Relaxed structures: Pm-3m LaCd(100) on Fm-3m ErSb(100)

5 cells of LaCd(100) on 4 of ErSb(100), with [02-1] along [011]; the film is strained by −0.9% and −0.9% in the plane and +1.6% along its normal. The learned potential PET-MAD placed the film on the substrate, for up to three pairs of terminations. DFT then relaxed up to 6 Å on each side of the interface, with the rest of the substrate held and the rest of the film rigid, and the same atoms of each slab alone.

The interface (15 Cd, 16 Er, 15 La and 16 Sb atoms), relaxed in r2SCAN+rVV10:
62
Lattice="8.6544 0 0 0 8.6544 0 0 0 35.84" pbc="T T F"
Sb 4.324 0.008 6.817
Sb 8.651 0.008 6.817
Sb 4.324 4.336 6.817
Sb 8.651 4.336 6.817
Er 2.159 2.173 7.082
Er 6.487 2.173 7.082
Er 2.159 6.5 7.082
Er 6.487 6.5 7.082
Er 4.326 0.006 9.994
Er 8.653 0.006 9.994
Er 4.326 4.334 9.994
Er 8.653 4.334 9.994
Sb 2.162 2.171 10.079
Sb 6.489 2.171 10.079
Sb 2.162 6.498 10.079
Sb 6.489 6.498 10.079
Er 2.165 2.168 13.061
Er 6.493 2.167 13.141
Sb 4.339 4.341 13.066
Sb 8.645 4.342 13.066
Er 2.166 6.495 13.141
Er 6.492 6.495 13.106
Sb 4.339 8.648 13.066
Sb 8.646 8.648 13.066
Er 0.051 0.002 16.016
Er 4.332 0.048 16.017
Er 0.004 4.28 16.015
Er 4.284 4.329 16.015
Sb 2.168 2.165 16.086
Sb 6.494 2.165 16.338
Sb 2.168 6.492 16.338
Sb 6.496 6.491 16.793
La 6.926 0.368 19.195
La 2.163 2.147 19.192
La 6.059 3.957 19.197
La 0.379 6.055 19.193
La 3.967 6.92 19.198
Cd 4.633 1.309 21.185
Cd 8.355 3.012 21.18
Cd 3.013 4.62 21.176
Cd 1.315 8.341 21.192
Cd 6.502 6.487 21.33
La 7.352 0.46 23.161
La 5.633 3.858 23.162
La 0.468 5.622 23.166
La 3.869 7.34 23.16
La 2.167 2.158 23.294
Cd 4.765 1.294 25.176
Cd 8.226 3.025 25.176
Cd 3.034 4.755 25.176
Cd 6.496 6.486 25.176
Cd 1.303 8.217 25.176
La 7.357 0.417 27.163
La 2.164 2.148 27.163
La 5.626 3.879 27.163
La 0.434 5.61 27.163
La 3.895 7.34 27.163
Cd 4.763 1.284 29.018
Cd 8.225 3.014 29.018
Cd 3.032 4.745 29.018
Cd 6.494 6.476 29.018
Cd 1.301 8.207 29.018

The strained slab of Pm-3m LaCd(100) alone (15 Cd and 15 La atoms), relaxed in r2SCAN+rVV10:
30
Lattice="8.6544 0 0 0 8.6544 0 0 0 23.04" pbc="T T F"
La 7.365 0.425 6.796
La 2.172 2.156 6.796
La 5.634 3.886 6.796
La 0.441 5.617 6.796
La 3.903 7.348 6.796
Cd 4.768 1.29 8.555
Cd 8.23 3.021 8.555
Cd 3.037 4.752 8.555
Cd 6.499 6.483 8.555
Cd 1.306 8.214 8.555
La 7.365 0.424 10.525
La 2.172 2.155 10.525
La 5.634 3.886 10.525
La 0.441 5.617 10.525
La 3.903 7.348 10.525
Cd 4.768 1.292 12.494
Cd 8.23 3.023 12.494
Cd 3.038 4.754 12.494
Cd 6.499 6.485 12.494
Cd 1.307 8.215 12.494
La 7.361 0.415 14.482
La 2.168 2.146 14.482
La 5.63 3.877 14.482
La 0.437 5.608 14.482
La 3.899 7.338 14.482
Cd 4.767 1.282 16.337
Cd 8.228 3.013 16.337
Cd 3.036 4.743 16.337
Cd 6.497 6.474 16.337
Cd 1.305 8.205 16.337

The interface (15 Cd, 16 Er, 15 La and 16 Sb atoms), relaxed in r2SCAN+rVV10:
62
Lattice="8.6544 0 0 0 8.6544 0 0 0 34.56" pbc="T T F"
Sb 4.324 0.008 6.642
Sb 8.651 0.008 6.642
Sb 4.324 4.336 6.642
Sb 8.651 4.336 6.642
Er 2.159 2.173 6.908
Er 6.487 2.173 6.908
Er 2.159 6.5 6.908
Er 6.487 6.5 6.908
Er 4.326 0.006 9.82
Er 8.653 0.006 9.82
Er 4.326 4.334 9.82
Er 8.653 4.334 9.82
Sb 2.162 2.171 9.905
Sb 6.489 2.171 9.905
Sb 2.162 6.498 9.905
Sb 6.489 6.498 9.905
Sb 0.009 0.007 12.861
Sb 4.322 0.003 12.855
Er 6.488 2.181 12.89
Sb 0.009 4.328 12.92
Sb 4.322 4.337 12.918
Er 6.498 6.483 12.891
Er 2.172 2.177 12.954
Er 2.157 6.488 12.953
Er 0.007 0.08 15.806
Er 4.325 8.58 15.792
Sb 6.462 2.12 15.938
Er 4.365 4.336 15.931
Er 8.629 4.33 15.935
Sb 6.526 6.545 15.938
Sb 2.161 2.156 16.154
Sb 2.179 6.503 16.162
Cd 4.281 1.59 18.336
Cd 0.111 7.06 18.357
Cd 2.178 4.315 18.487
Cd 7.207 2.947 18.583
Cd 5.879 5.657 18.578
La 1.393 1.518 19.816
La 3.007 7.098 19.819
La 6.524 8.637 20.119
La 4.725 3.635 20.737
La 8.327 4.985 20.739
Cd 3.908 0.705 22.266
Cd 7.495 2.291 22.281
Cd 5.552 6.324 22.285
Cd 0.478 7.923 22.263
Cd 2.199 4.3 22.482
La 1.331 1.711 24.287
La 4.793 3.442 24.287
La 8.255 5.173 24.287
La 3.062 6.904 24.287
La 6.524 8.634 24.287
Cd 3.93 0.843 26.336
Cd 7.392 2.574 26.336
Cd 2.199 4.305 26.336
Cd 5.661 6.036 26.336
Cd 0.469 7.767 26.336
La 1.332 1.705 28.126
La 4.794 3.436 28.126
La 8.256 5.167 28.126
La 3.063 6.898 28.126
La 6.525 8.628 28.126

The strained slab of Pm-3m LaCd(100) alone (15 Cd and 15 La atoms), relaxed in r2SCAN+rVV10:
30
Lattice="8.6544 0 0 0 8.6544 0 0 0 23.04" pbc="T T F"
Cd 3.939 0.831 6.635
Cd 7.404 2.566 6.633
Cd 2.191 4.303 6.627
Cd 5.672 6.055 6.633
Cd 0.464 7.769 6.638
La 4.798 3.442 8.543
La 3.065 6.894 8.547
La 1.341 1.71 8.553
La 8.258 5.167 8.553
La 6.53 8.637 8.56
Cd 3.931 0.845 10.569
Cd 7.394 2.579 10.572
Cd 2.205 4.308 10.572
Cd 5.662 6.037 10.57
Cd 0.476 7.769 10.571
La 1.336 1.711 12.512
La 4.798 3.442 12.512
La 8.259 5.173 12.512
La 3.067 6.904 12.512
La 6.529 8.635 12.512
Cd 3.935 0.843 14.561
Cd 7.396 2.574 14.561
Cd 2.204 4.305 14.561
Cd 5.666 6.036 14.561
Cd 0.473 7.767 14.561
La 1.337 1.705 16.351
La 4.799 3.436 16.351
La 8.26 5.167 16.351
La 3.068 6.898 16.351
La 6.529 8.629 16.351
